Relaxed structures: P-3m1 CaI2(0001) on P-3m1 ZrSe2(0001)

3 cells of CaI2(0001) on 4 of ZrSe2(0001), with [01-10] along [11-20]; the film is strained by −2.0% and −2.0% in the plane and +1.8% along its normal. The learned potential PET-MAD placed the film on the substrate, for up to three pairs of terminations. DFT then relaxed up to 6 Å on each side of the interface, with the rest of the substrate held and the rest of the film rigid, and the same atoms of each slab alone.

The interface (9 Ca, 18 I, 32 Se and 16 Zr atoms), relaxed in r2SCAN+rVV10:
75
Lattice="7.5918 0 0 -3.7959 6.5747 0 0 0 56" pbc="T T F"
Se 1.899 1.095 6.518
Se 5.695 1.095 6.518
Se 0.001 4.383 6.518
Se 3.797 4.383 6.518
Zr 1.893 3.279 8.081
Zr 5.689 3.279 8.081
Zr -0.005 6.566 8.081
Zr 3.791 6.566 8.081
Se -0.002 2.193 9.638
Se 3.794 2.193 9.638
Se -1.899 5.48 9.638
Se 1.897 5.48 9.638
Se 1.898 1.096 12.657
Se 5.694 1.096 12.657
Se 0 4.383 12.657
Se 3.796 4.383 12.657
Zr 0 0 14.224
Zr 3.796 0 14.224
Zr -1.898 3.287 14.224
Zr 1.898 3.287 14.224
Se 0 2.192 15.792
Se 3.796 2.192 15.792
Se -1.898 5.479 15.792
Se 1.898 5.479 15.792
Se 1.898 1.096 18.849
Se 5.694 1.096 18.849
Se 0 4.383 18.849
Se 3.796 4.383 18.849
Zr 0 0 20.417
Zr 3.796 0 20.417
Zr -1.898 3.287 20.417
Zr 1.898 3.287 20.417
Se 0 2.192 21.984
Se 3.796 2.192 21.984
Se -1.898 5.479 21.984
Se 1.898 5.479 21.984
Se 1.899 1.093 24.996
Se 5.689 1.094 24.993
Se 0 4.387 24.994
Se 3.793 4.381 24.986
Zr 5.688 3.283 26.548
Zr 3.792 6.563 26.549
Zr 1.895 3.282 26.552
Zr -0.002 6.569 26.559
Se -0.006 2.188 28.088
Se 3.796 2.199 28.118
Se -1.899 5.481 28.119
Se 1.897 5.479 28.122
I 3.954 0.261 31.674
I 0.158 2.46 31.736
I 3.952 4.642 31.672
Ca 1.43 0.252 33.495
Ca 5.208 2.456 33.502
Ca 1.431 4.657 33.498
I 6.488 0.266 35.312
I 2.686 2.453 35.313
I -1.105 4.646 35.313
I 3.949 0.255 38.766
I 0.153 2.446 38.766
I 3.949 4.638 38.766
Ca 1.419 0.255 40.587
Ca 5.215 2.446 40.587
Ca 1.419 4.638 40.587
I 6.481 0.255 42.406
I 2.685 2.447 42.406
I -1.111 4.638 42.406
I 3.951 0.255 45.856
I 0.155 2.446 45.856
I 3.95 4.638 45.856
Ca 1.419 0.249 47.675
Ca 5.214 2.441 47.675
Ca 1.418 4.632 47.675
I 6.481 0.252 49.482
I 2.685 2.443 49.482
I -1.111 4.635 49.482

The strained slab of P-3m1 CaI2(0001) alone (9 Ca and 18 I atoms), relaxed in r2SCAN+rVV10:
27
Lattice="7.5918 0 0 -3.7959 6.5747 0 0 0 32" pbc="T T F"
I 3.949 0.26 7.102
I 0.15 2.448 7.099
I 3.947 4.641 7.101
Ca 1.417 0.257 8.909
Ca 5.213 2.45 8.913
Ca 1.416 4.639 8.91
I 6.476 0.259 10.723
I 2.681 2.448 10.725
I -1.112 4.641 10.723
I 3.949 0.255 14.185
I 0.153 2.446 14.185
I 3.949 4.638 14.185
Ca 1.419 0.255 16.006
Ca 5.215 2.446 16.006
Ca 1.419 4.638 16.006
I 6.481 0.255 17.826
I 2.685 2.447 17.826
I -1.111 4.638 17.826
I 3.951 0.255 21.275
I 0.155 2.446 21.275
I 3.95 4.638 21.275
Ca 1.419 0.249 23.094
Ca 5.214 2.441 23.094
Ca 1.418 4.632 23.094
I 6.481 0.252 24.901
I 2.685 2.443 24.901
I -1.111 4.635 24.901
